Relaxed structures from a DFT study of Ta on Al's site in ScAl7N8 (Cm)

They can include metastable forms and reference structures, such as a clean host or a free molecule. Learned potentials proposed many of the starting structures, and made any amorphous part.

A periodic cell (Al27N32Sc4Ta), relaxed in DD-RSH-CAM:
64
Lattice="-5.0116 6.3218 5.4805 5.0116 6.3218 -5.4805 -5.0257 6.3218 -5.484" pbc="T T T"
Al 0.008 11.051 -8.19
N -0.659 9.501 -7.421
Al -2.529 9.475 -7.327
Al -2.453 12.633 -7.311
N -0.551 12.633 -7.302
Al -2.529 15.791 -7.327
Sc -0.015 9.334 -5.485
Al -4.988 9.461 -5.459
N -3.041 9.457 -5.469
N 2.07 9.477 -5.479
N -2.941 12.633 -5.483
Al -4.988 15.805 -5.459
N -3.041 15.809 -5.469
Sc -5.006 12.633 -5.425
Al -2.437 11.047 -4.573
Al -2.437 14.219 -4.572
Al -2.517 7.857 -4.5
N -5.581 7.973 -4.489
Al 2.592 7.962 -4.52
N -5.605 10.938 -4.507
N -0.563 11.099 -4.535
N -5.605 14.329 -4.507
N -5.581 17.293 -4.489
N -0.68 7.753 -4.37
Al -4.983 10.953 -2.768
N -3.064 11.034 -2.752
Al 0.04 11.047 -2.778
N -3.064 14.232 -2.752
Al -4.983 14.313 -2.768
N -3.111 4.723 -2.69
N 1.922 4.75 -2.735
Al 0 4.768 -2.679
Al -5.003 7.893 -2.71
N -3.11 7.9 -2.689
Al 0 7.855 -2.679
N 1.922 7.873 -2.735
N -5.588 12.633 -1.989
Al -2.411 12.633 -1.971
N -0.568 12.633 -1.991
N -5.67 9.443 -1.941
Al -7.534 12.633 -1.867
N -0.523 3.136 -1.813
Al -2.437 3.157 -1.818
Al -2.513 6.311 -1.813
N -0.625 6.311 -1.84
Al -2.437 9.466 -1.818
N -0.523 9.487 -1.814
Ta -4.829 12.633 -0.203
Al -4.991 6.312 0.028
N -3.036 6.311 0.033
N -2.941 9.467 0.002
Sc -5.027 9.611 -0.005
N -7.996 12.633 -0.029
N -2.87 12.633 -0.044
Sc -0.029 12.633 -0.024
Al -2.465 4.715 0.931
N -5.575 7.846 0.946
Al -2.466 7.907 0.932
Al -2.42 10.982 0.96
Al -7.529 11.088 0.98
N -5.691 11.191 1.11
N -3.075 4.731 2.74
Al -4.972 7.898 2.703
N -3.075 7.891 2.74

A periodic cell (Al27N32Sc4Ta, charge -2), relaxed in DD-RSH-CAM:
64
Lattice="-5.0116 6.3218 5.4805 5.0116 6.3218 -5.4805 -5.0257 6.3218 -5.484" pbc="T T T"
Al 0.003 11.073 -8.188
N -0.67 9.551 -7.436
Al -2.524 9.476 -7.326
Al -2.455 12.633 -7.294
N -0.552 12.633 -7.28
Al -2.523 15.79 -7.327
Sc -0.013 9.266 -5.511
N -3.048 9.46 -5.467
N 2.077 9.454 -5.471
N -2.949 12.633 -5.467
N -3.047 15.807 -5.468
Al -4.996 9.442 -5.428
Sc -5.016 12.633 -5.35
Al -4.996 15.826 -5.429
Al 2.552 7.875 -4.557
Al -2.42 11.046 -4.567
Al -2.42 14.22 -4.568
N -5.574 7.941 -4.481
Al -2.489 7.896 -4.477
N -5.603 10.906 -4.479
N -0.554 11.093 -4.548
N -5.602 14.362 -4.481
N -5.574 17.325 -4.481
N -0.695 7.855 -4.246
N -3.035 11.022 -2.769
Al 0.003 11.037 -2.782
N -3.035 14.245 -2.77
N -3.115 4.732 -2.665
N 1.934 4.756 -2.712
Al -5.009 7.872 -2.708
N -3.116 7.891 -2.666
N 1.933 7.867 -2.713
Al -4.965 10.936 -2.708
Al -4.965 14.333 -2.711
Al 0.028 4.754 -2.621
Al 0.027 7.868 -2.623
N -5.681 12.636 -2.178
N -5.681 9.394 -1.955
N -0.583 12.633 -1.985
Al -7.566 12.634 -1.934
Al -2.473 12.633 -1.861
Al -2.433 3.146 -1.804
N -0.523 3.12 -1.764
Al -2.494 6.312 -1.794
N -0.606 6.311 -1.778
Al -2.432 9.477 -1.805
N -0.522 9.502 -1.765
Ta -5.274 12.629 -0.323
Al -4.981 6.311 0.04
N -2.935 9.491 0.009
Sc -5.025 9.68 -0.03
N -7.887 12.633 -0.032
N -2.884 12.633 -0.023
N -3.02 6.312 0.053
Al -2.465 4.682 0.941
N -5.566 7.852 0.933
Al -2.465 7.942 0.94
Al -2.46 11.069 0.923
Al -7.5 11.049 1.004
N -5.706 11.09 1.237
N -3.117 4.711 2.729
Al -5.009 7.907 2.699
N -3.118 7.912 2.728
Sc -4.998 6.312 5.447

A periodic cell (Al27N32Sc4Ta, charge -4, net moment 2 μB), relaxed in DD-RSH-CAM:
64
Lattice="-5.0116 6.3218 5.4805 5.0116 6.3218 -5.4805 -5.0257 6.3218 -5.484" pbc="T T T"
Al 0.018 11.025 -8.179
N -0.673 9.499 -7.414
Al -2.533 9.46 -7.338
Al -2.444 12.642 -7.342
N -0.542 12.642 -7.323
N -3.143 6.32 -5.468
Sc 0.073 9.261 -5.523
N -3.058 9.465 -5.509
N 2.165 9.534 -5.474
N -2.898 12.642 -5.511
N -3.058 15.819 -5.509
N 2.5 6.32 -5.376
Al -4.98 9.512 -5.42
Sc -4.962 12.642 -5.398
Al -4.98 15.772 -5.42
Al -2.377 11.019 -4.618
N -0.515 11.099 -4.597
Al -2.377 14.265 -4.618
Al -2.559 7.857 -4.517
Al 2.611 7.965 -4.535
N -0.745 7.839 -4.35
N -5.535 8.052 -4.449
N -5.553 10.99 -4.438
N -5.553 14.294 -4.438
N -5.535 17.232 -4.449
N -2.943 10.939 -2.857
N -2.944 14.345 -2.857
Al -0.031 11.054 -2.799
N 1.917 4.748 -2.733
N -3.111 4.751 -2.662
Al -0.006 4.767 -2.705
Al -4.994 7.937 -2.698
N -3.111 7.889 -2.662
Al -0.006 7.874 -2.704
N 1.917 7.892 -2.733
Al -4.909 11.102 -2.586
Al -4.909 14.182 -2.586
N -5.874 12.642 -2.006
N -0.625 12.642 -2.037
Al -7.544 9.503 -1.857
N -5.685 9.463 -1.934
Al -2.61 12.642 -1.889
Al -2.401 3.178 -1.833
N -0.504 3.167 -1.785
Al -2.492 6.32 -1.802
N -0.604 6.32 -1.832
Al -2.401 9.463 -1.833
N -0.504 9.473 -1.785
Al -7.665 12.642 -1.823
Ta -4.713 12.643 -0.25
Al -4.96 6.32 0.011
N -3.002 6.32 0.043
N -2.846 9.428 0.006
Sc -4.938 9.701 -0.042
Sc -0.273 12.642 -0.015
N -5.527 7.864 0.883
Al -2.401 10.997 0.945
Al -2.415 4.743 0.978
Al -2.416 7.898 0.978
Al -7.57 11.105 0.963
N -5.756 11.123 1.13
N -3.155 4.722 2.729
Al -5.043 7.908 2.681
N -3.155 7.918 2.729

A periodic cell (Al27N32Sc4Ta, charge -3, net moment 5 μB), relaxed in DD-RSH-CAM:
64
Lattice="-5.0116 6.3218 5.4805 5.0116 6.3218 -5.4805 -5.0257 6.3218 -5.484" pbc="T T T"
Al 0.009 11.023 -8.178
N -0.648 9.471 -7.397
Al -2.52 9.464 -7.307
Al -2.435 12.642 -7.314
N -0.535 12.642 -7.304
Sc 0.059 9.336 -5.492
Al -5.005 9.502 -5.456
N -3.085 9.489 -5.484
N 2.154 9.52 -5.48
N -2.921 12.642 -5.485
Al -5.005 15.782 -5.456
N -3.085 15.795 -5.484
Ta 0.347 6.32 -5.406
Sc -4.987 12.642 -5.442
Al -2.427 11.043 -4.577
N -0.551 11.108 -4.561
Al -2.426 14.241 -4.577
Al -2.601 7.873 -4.534
Al 2.594 7.942 -4.524
N -5.543 8.044 -4.452
N -5.576 10.981 -4.483
N -5.576 14.303 -4.483
N -5.543 17.24 -4.452
N -0.796 7.892 -4.401
Al 0.037 4.818 -2.775
Al 0.037 7.822 -2.775
N -3.035 11.029 -2.776
Al 0.029 11.051 -2.789
N -3.035 14.256 -2.776
N -3.121 4.733 -2.672
N 1.971 4.733 -2.691
Al -5.003 7.94 -2.698
N -3.121 7.907 -2.672
N 1.971 7.908 -2.691
Al -4.979 11.073 -2.679
Al -4.979 14.211 -2.679
N -0.572 12.642 -2.059
N -5.713 12.642 -2.013
N -0.631 6.32 -1.864
N -5.66 9.492 -1.916
Al -2.466 12.642 -1.896
Al -2.407 3.169 -1.833
N -0.506 3.166 -1.828
Al -2.511 6.32 -1.818
Al -7.531 9.499 -1.827
Al -2.407 9.472 -1.833
N -0.506 9.475 -1.828
Al -7.542 12.642 -1.828
Al -4.979 6.32 0.026
N -3.026 6.32 0.038
N -2.858 9.442 0
Sc -4.952 9.627 -0.011
N -8.131 12.642 -0.016
N -2.478 12.642 -0.007
Sc -0.234 12.642 -0.028
N -5.563 7.854 0.919
Al -7.613 11.09 0.946
Al -2.426 4.738 0.958
Al -2.426 7.903 0.958
Al -2.417 11.02 0.956
N -5.807 11.071 1.08
N -3.098 4.728 2.737
Al -4.982 7.911 2.691
N -3.098 7.912 2.737

A periodic cell (Al27N32Sc4Ta, charge -1, net moment 3 μB), relaxed in DD-RSH-CAM:
64
Lattice="-5.0116 6.3218 5.4805 5.0116 6.3218 -5.4805 -5.0257 6.3218 -5.484" pbc="T T T"
Al 0.005 11.052 -8.196
N -0.666 9.508 -7.434
Al -2.529 9.475 -7.335
Al -2.455 12.635 -7.311
N -0.55 12.635 -7.299
Al -2.529 15.796 -7.335
Sc -0.003 9.354 -5.505
N -3.048 9.467 -5.478
N 2.081 9.475 -5.48
N -2.947 12.636 -5.485
N -3.048 15.804 -5.478
Al -4.992 9.458 -5.45
Sc -5.013 12.636 -5.409
Al -4.992 15.813 -5.45
Al 2.581 7.923 -4.551
Al -2.439 11.053 -4.567
Al -2.439 14.218 -4.567
Al -2.516 7.888 -4.5
N -5.569 7.966 -4.488
N -5.599 10.929 -4.509
N -0.568 11.112 -4.536
N -5.599 14.342 -4.509
N -5.569 17.305 -4.488
N -0.689 7.837 -4.325
N -3.058 11.034 -2.759
Al 0.025 11.054 -2.778
N -3.058 14.237 -2.759
N -3.112 4.725 -2.684
Al 0.014 4.748 -2.656
N 1.927 4.753 -2.736
Al -5.007 7.898 -2.715
N -3.112 7.902 -2.684
Al 0.014 7.879 -2.656
N 1.927 7.874 -2.736
Al -4.991 10.988 -2.736
Al -4.991 14.283 -2.736
N -5.621 12.636 -2.086
N -5.678 9.441 -1.954
N -0.583 12.635 -1.987
Al -7.502 12.636 -1.895
Al -2.448 12.635 -1.911
Al -2.435 3.147 -1.819
N -0.524 3.126 -1.796
Al -2.507 6.314 -1.811
N -0.617 6.314 -1.84
Al -2.435 9.48 -1.819
N -0.524 9.501 -1.796
Ta -4.971 12.635 -0.117
Al -4.989 6.314 0.03
N -3.029 6.314 0.036
N -2.93 9.474 0
Sc -5.015 9.596 -0.024
N -7.942 12.635 -0.028
N -2.849 12.635 -0.024
Sc -0.012 12.635 -0.032
Al -2.455 4.707 0.936
N -5.58 7.837 0.945
Al -2.455 7.92 0.936
Al -2.43 11.026 0.929
Al -7.528 11.061 0.981
N -5.701 11.112 1.156
N -3.093 4.729 2.734
Al -4.987 7.895 2.702
N -3.093 7.898 2.734

A periodic cell (Al27N32Sc4Ta, charge -1, net moment 3 μB), relaxed in HSE06:
64
Lattice="-5.0116 6.3218 5.4805 5.0116 6.3218 -5.4805 -5.0257 6.3218 -5.484" pbc="T T T"
Al 0.007 11.054 -8.195
N -0.666 9.51 -7.438
Al -2.529 9.477 -7.334
Al -2.453 12.635 -7.308
N -0.547 12.635 -7.297
Al -2.529 15.794 -7.334
Sc -0.001 9.346 -5.51
Al -4.992 9.455 -5.451
N -3.049 9.464 -5.477
N 2.083 9.473 -5.482
N -2.947 12.635 -5.483
Al -4.992 15.816 -5.451
N -3.049 15.807 -5.477
Sc -5.012 12.635 -5.4
Al 2.575 7.92 -4.552
Al -2.44 11.05 -4.568
Al -2.441 14.221 -4.568
Al -2.517 7.885 -4.504
N -5.572 7.961 -4.488
N -5.6 10.928 -4.507
N -0.567 11.11 -4.539
N -5.6 14.343 -4.507
N -5.572 17.31 -4.488
N -0.688 7.833 -4.322
N -3.056 11.033 -2.759
Al 0.025 11.051 -2.78
N -3.056 14.238 -2.759
N -3.108 4.726 -2.687
Al 0.019 4.751 -2.652
N 1.931 4.756 -2.734
Al -5.004 7.895 -2.714
N -3.108 7.901 -2.687
Al 0.019 7.877 -2.652
N 1.931 7.871 -2.735
Al -4.987 10.987 -2.733
Al -4.987 14.283 -2.733
N -5.621 12.635 -2.084
N -5.678 9.44 -1.957
N -0.582 12.636 -1.989
Al -7.506 12.635 -1.896
Al -2.449 12.636 -1.913
Al -2.436 3.148 -1.82
N -0.522 3.128 -1.797
Al -2.507 6.314 -1.811
N -0.616 6.314 -1.833
Al -2.436 9.479 -1.82
N -0.522 9.499 -1.797
Ta -4.988 12.636 -0.101
Al -4.985 6.314 0.029
N -3.027 6.314 0.035
N -2.929 9.476 -0.001
Sc -5.012 9.603 -0.03
N -7.945 12.636 -0.033
N -2.865 12.635 -0.028
Sc -0.01 12.635 -0.038
Al -2.459 4.707 0.935
N -5.579 7.839 0.942
Al -2.459 7.921 0.935
Al -2.436 11.029 0.929
Al -7.529 11.065 0.977
N -5.7 11.116 1.158
N -3.091 4.728 2.735
Al -4.986 7.898 2.701
N -3.091 7.899 2.735
